Relaxed structures: P63/mmc InSe(0001) on Imm2 SrSi6N8(010)

8 cells of InSe(0001) on 3 of SrSi6N8(010), with [11-20] along [100]; the film is strained by +3.4% and −2.3% in the plane and −0.3% along its normal. The learned potential PET-MAD placed the film on the substrate, for up to three pairs of terminations. DFT then relaxed up to 6 Å on each side of the interface, with the rest of the substrate held and the rest of the film rigid, and the same atoms of each slab alone.

The interface (48 In, 96 N, 48 Se, 72 Si and 12 Sr atoms), relaxed in r2SCAN+rVV10:
276
Lattice="0 7.8632 0 -14.42 0 0 0 0 56" pbc="T T F"
N -11.478 1.517 6.748
N -6.672 1.517 6.748
N -1.865 1.517 6.748
N -11.479 6.347 6.746
N -6.673 6.347 6.746
N -1.866 6.347 6.746
N -13.854 0.003 6.832
N -9.048 0.003 6.832
N -4.241 0.003 6.832
Si -12.151 0.001 7.216
Si -7.344 0.001 7.216
Si -2.538 0.001 7.216
Si -9.929 1.415 7.249
Si -5.122 1.415 7.249
Si -0.315 1.415 7.249
Si -9.928 6.452 7.246
Si -5.122 6.452 7.246
Si -0.315 6.452 7.246
Sr -11.998 3.936 8.384
Sr -7.191 3.936 8.384
Sr -2.384 3.936 8.384
N -14.14 2.337 8.48
N -9.334 2.337 8.48
N -4.527 2.337 8.48
N -14.139 5.532 8.478
N -9.332 5.532 8.478
N -4.525 5.532 8.478
Si -12.111 0 9.625
Si -7.304 0 9.625
Si -2.498 0 9.625
Si -9.672 1.608 9.99
Si -4.865 1.608 9.99
Si -0.059 1.608 9.99
Si -9.671 6.256 9.989
Si -4.864 6.256 9.989
Si -0.058 6.256 9.989
N -13.781 0 10.161
N -8.975 0 10.161
N -4.168 0 10.161
N -11.373 1.431 10.303
N -6.567 1.431 10.303
N -1.76 1.431 10.303
N -11.372 6.43 10.303
N -6.566 6.43 10.303
N -1.759 6.43 10.303
N -13.77 2.502 11.284
N -8.963 2.502 11.284
N -4.156 2.502 11.284
N -13.77 5.361 11.283
N -8.963 5.361 11.283
N -4.156 5.361 11.283
N -11.363 3.931 11.406
N -6.556 3.931 11.406
N -1.75 3.931 11.406
Si -12.065 2.335 11.624
Si -7.258 2.335 11.624
Si -2.451 2.335 11.624
Si -12.064 5.527 11.624
Si -7.258 5.527 11.624
Si -2.451 5.527 11.624
Si -9.705 3.932 11.93
Si -4.898 3.932 11.93
Si -0.092 3.932 11.93
Sr -9.614 0 13.108
Sr -4.807 0 13.108
Sr 0 0 13.108
N -11.749 1.637 13.108
N -6.942 1.637 13.108
N -2.136 1.637 13.108
N -11.749 6.226 13.108
N -6.942 6.226 13.108
N -2.136 6.226 13.108
Si -9.705 3.932 14.285
Si -4.898 3.932 14.285
Si -0.092 3.932 14.285
Si -12.071 2.332 14.595
Si -7.264 2.332 14.595
Si -2.457 2.332 14.595
Si -12.071 5.532 14.595
Si -7.264 5.532 14.595
Si -2.457 5.532 14.595
N -11.366 3.932 14.809
N -6.56 3.932 14.809
N -1.753 3.932 14.809
N -13.774 2.5 14.937
N -8.967 2.5 14.937
N -4.16 2.5 14.937
N -13.774 5.363 14.937
N -8.967 5.363 14.937
N -4.16 5.363 14.937
N -11.37 1.431 15.913
N -6.564 1.431 15.913
N -1.757 1.431 15.913
N -11.37 6.432 15.913
N -6.564 6.432 15.913
N -1.757 6.432 15.913
N -13.77 0 16.04
N -8.963 0 16.04
N -4.156 0 16.04
Si -9.667 1.6 16.255
Si -4.861 1.6 16.255
Si -0.054 1.6 16.255
Si -9.667 6.263 16.255
Si -4.861 6.263 16.255
Si -0.054 6.263 16.255
Si -12.108 0 16.564
Si -7.301 0 16.564
Si -2.495 0 16.564
N -14.152 2.294 17.742
N -9.346 2.294 17.742
N -4.539 2.294 17.742
Sr -12.017 3.932 17.742
Sr -7.21 3.932 17.742
Sr -2.404 3.932 17.742
N -14.152 5.569 17.742
N -9.346 5.569 17.742
N -4.539 5.569 17.742
Si -12.108 0 18.92
Si -7.301 0 18.92
Si -2.495 0 18.92
Si -9.657 1.6 19.233
Si -4.857 1.6 19.234
Si -0.047 1.598 19.23
Si -9.657 6.263 19.233
Si -4.857 6.263 19.234
Si -0.047 6.265 19.23
N -13.766 0 19.446
N -8.959 0 19.441
N -4.153 0 19.442
N -11.366 1.433 19.556
N -6.562 1.43 19.577
N -1.753 1.429 19.568
N -11.366 6.43 19.556
N -6.562 6.433 19.577
N -1.753 6.434 19.568
N -13.768 2.501 20.543
N -13.768 5.362 20.543
N -8.966 2.501 20.554
N -4.165 2.502 20.552
N -8.966 5.362 20.555
N -4.165 5.361 20.552
N -11.378 3.932 20.692
N -6.577 3.932 20.708
N -1.773 3.932 20.667
Si -12.066 2.318 20.864
Si -7.268 2.317 20.89
Si -2.465 2.32 20.869
Si -12.066 5.546 20.864
Si -7.268 5.546 20.89
Si -2.465 5.543 20.869
Si -9.711 3.932 21.242
Si -4.909 3.932 21.242
Si -0.106 3.931 21.208
N -11.717 1.582 22.361
N -6.943 1.591 22.4
N -2.141 1.59 22.376
N -11.717 6.281 22.361
N -6.943 6.272 22.4
N -2.141 6.273 22.375
Sr -14.399 0 22.481
Sr -4.787 0 22.528
Sr -9.57 0 22.553
Si -12.322 2.511 23.586
Si -2.724 2.51 23.619
Si -9.743 3.932 23.627
Si -4.942 3.932 23.628
Si -0.145 3.932 23.559
Si -12.322 5.352 23.586
Si -2.724 5.353 23.619
Si -7.518 2.504 23.657
Si -7.518 5.359 23.657
N -13.89 2.419 24.02
N -11.456 3.932 23.995
N -6.641 3.932 24.024
N -1.838 3.932 23.996
N -13.89 5.444 24.02
N -9.082 2.423 24.125
N -4.275 2.42 24.12
N -9.082 5.44 24.125
N -4.275 5.443 24.12
Se -10.36 0 27.06
Se -3.083 0.001 27.074
Se -6.723 1.946 27.055
Se -6.723 5.918 27.055
Se -13.932 1.957 27.184
Se -10.339 3.932 27.155
Se -3.103 3.932 27.161
Se -13.932 5.907 27.184
In -5.453 0.001 28.328
In -9.082 1.946 28.33
In -5.486 3.932 28.32
In -9.081 5.919 28.33
In -12.677 0.001 28.415
In -1.874 1.957 28.398
In -12.685 3.932 28.407
In -1.874 5.908 28.398
In -5.467 0.001 31.141
In -9.076 1.96 31.136
In -5.478 3.932 31.134
In -9.076 5.904 31.136
In -12.672 0.001 31.176
In -1.866 1.962 31.167
In -12.68 3.932 31.17
In -1.866 5.903 31.167
Se -10.323 0.001 32.404
Se -3.113 0.001 32.404
Se -13.928 1.966 32.404
Se -6.718 1.966 32.404
Se -10.323 3.932 32.404
Se -3.113 3.932 32.404
Se -13.928 5.898 32.404
Se -6.718 5.898 32.404
Se -12.665 0.001 35.531
Se -5.455 0.001 35.531
Se -9.06 1.967 35.531
Se -1.85 1.967 35.531
Se -12.665 3.933 35.531
Se -5.455 3.933 35.531
Se -9.06 5.899 35.531
Se -1.85 5.899 35.531
In -10.307 0.001 36.785
In -3.097 0.001 36.785
In -13.912 1.967 36.785
In -6.702 1.967 36.785
In -10.307 3.933 36.785
In -3.097 3.933 36.785
In -13.912 5.898 36.785
In -6.702 5.898 36.785
In -10.305 0.003 39.578
In -3.095 0.003 39.578
In -13.91 1.968 39.578
In -6.7 1.968 39.578
In -10.305 3.934 39.578
In -3.095 3.934 39.578
In -13.91 5.9 39.578
In -6.7 5.9 39.578
Se -12.663 0.003 40.832
Se -5.453 0.003 40.832
Se -9.058 1.968 40.832
Se -1.848 1.968 40.832
Se -12.663 3.934 40.832
Se -5.453 3.934 40.832
Se -9.058 5.9 40.832
Se -1.848 5.9 40.832
Se -10.325 0.004 43.96
Se -3.115 0.004 43.96
Se -13.93 1.97 43.96
Se -6.72 1.97 43.96
Se -10.325 3.936 43.96
Se -3.115 3.936 43.96
Se -13.93 5.901 43.96
Se -6.72 5.901 43.96
In -12.682 0.004 45.213
In -5.472 0.004 45.213
In -9.077 1.969 45.213
In -1.867 1.969 45.213
In -12.682 3.935 45.213
In -5.472 3.935 45.213
In -9.077 5.901 45.213
In -1.867 5.901 45.213
In -12.694 0.001 48.01
In -5.484 0.001 48.01
In -9.089 1.967 48.01
In -1.879 1.967 48.01
In -12.694 3.933 48.01
In -5.484 3.933 48.01
In -9.089 5.899 48.01
In -1.879 5.899 48.01
Se -10.337 0 49.265
Se -3.127 0 49.265
Se -13.942 1.965 49.265
Se -6.732 1.965 49.265
Se -10.337 3.931 49.265
Se -3.127 3.931 49.265
Se -13.942 5.897 49.265
Se -6.732 5.897 49.265

The strained slab of P63/mmc InSe(0001) alone (48 In and 48 Se atoms), relaxed in r2SCAN+rVV10:
96
Lattice="0 7.8632 0 -14.42 0 0 0 0 35.84" pbc="T T F"
Se -10.321 0.002 6.839
Se -3.112 0.002 6.838
Se -13.927 1.967 6.838
Se -6.717 1.967 6.838
Se -10.321 3.933 6.838
Se -3.112 3.933 6.838
Se -13.927 5.899 6.838
Se -6.717 5.899 6.839
In -12.68 0.002 8.094
In -5.469 0.002 8.095
In -9.074 1.968 8.095
In -1.864 1.967 8.094
In -12.679 3.933 8.093
In -5.469 3.933 8.094
In -9.074 5.898 8.095
In -1.864 5.899 8.094
In -12.676 0.004 10.889
In -5.465 0.004 10.889
In -9.071 1.969 10.889
In -1.86 1.97 10.889
In -12.676 3.936 10.888
In -5.465 3.935 10.889
In -9.071 5.901 10.889
In -1.86 5.901 10.889
Se -10.32 0.004 12.141
Se -3.11 0.004 12.141
Se -13.925 1.97 12.141
Se -6.715 1.97 12.141
Se -10.32 3.936 12.141
Se -3.11 3.936 12.141
Se -13.925 5.902 12.141
Se -6.715 5.902 12.141
Se -12.662 0.005 15.267
Se -5.452 0.005 15.267
Se -9.057 1.971 15.267
Se -1.847 1.971 15.267
Se -12.662 3.936 15.267
Se -5.452 3.936 15.267
Se -9.057 5.902 15.267
Se -1.847 5.902 15.267
In -10.304 0.004 16.522
In -3.094 0.004 16.522
In -13.909 1.97 16.522
In -6.699 1.97 16.522
In -10.304 3.936 16.522
In -3.094 3.936 16.522
In -13.909 5.902 16.522
In -6.699 5.902 16.522
In -10.302 0.006 19.315
In -3.092 0.006 19.315
In -13.907 1.972 19.315
In -6.697 1.972 19.315
In -10.302 3.938 19.315
In -3.092 3.938 19.315
In -13.907 5.903 19.315
In -6.697 5.903 19.315
Se -12.66 0.006 20.569
Se -5.45 0.006 20.569
Se -9.055 1.972 20.569
Se -1.845 1.972 20.569
Se -12.66 3.937 20.569
Se -5.45 3.937 20.569
Se -9.055 5.903 20.569
Se -1.845 5.903 20.569
Se -10.322 0.007 23.697
Se -3.112 0.007 23.697
Se -13.927 1.973 23.697
Se -6.717 1.973 23.697
Se -10.322 3.939 23.697
Se -3.112 3.939 23.697
Se -13.927 5.905 23.697
Se -6.717 5.905 23.697
In -12.679 0.007 24.95
In -5.469 0.007 24.95
In -9.074 1.973 24.95
In -1.864 1.973 24.95
In -12.679 3.939 24.95
In -5.469 3.939 24.95
In -9.074 5.904 24.95
In -1.864 5.904 24.95
In -12.691 0.005 27.747
In -5.481 0.005 27.747
In -9.086 1.97 27.747
In -1.876 1.97 27.747
In -12.691 3.936 27.747
In -5.481 3.936 27.747
In -9.086 5.902 27.747
In -1.876 5.902 27.747
Se -10.334 0.003 29.002
Se -3.124 0.003 29.002
Se -13.939 1.969 29.002
Se -6.729 1.969 29.002
Se -10.334 3.935 29.002
Se -3.124 3.935 29.002
Se -13.939 5.9 29.002
Se -6.729 5.9 29.002
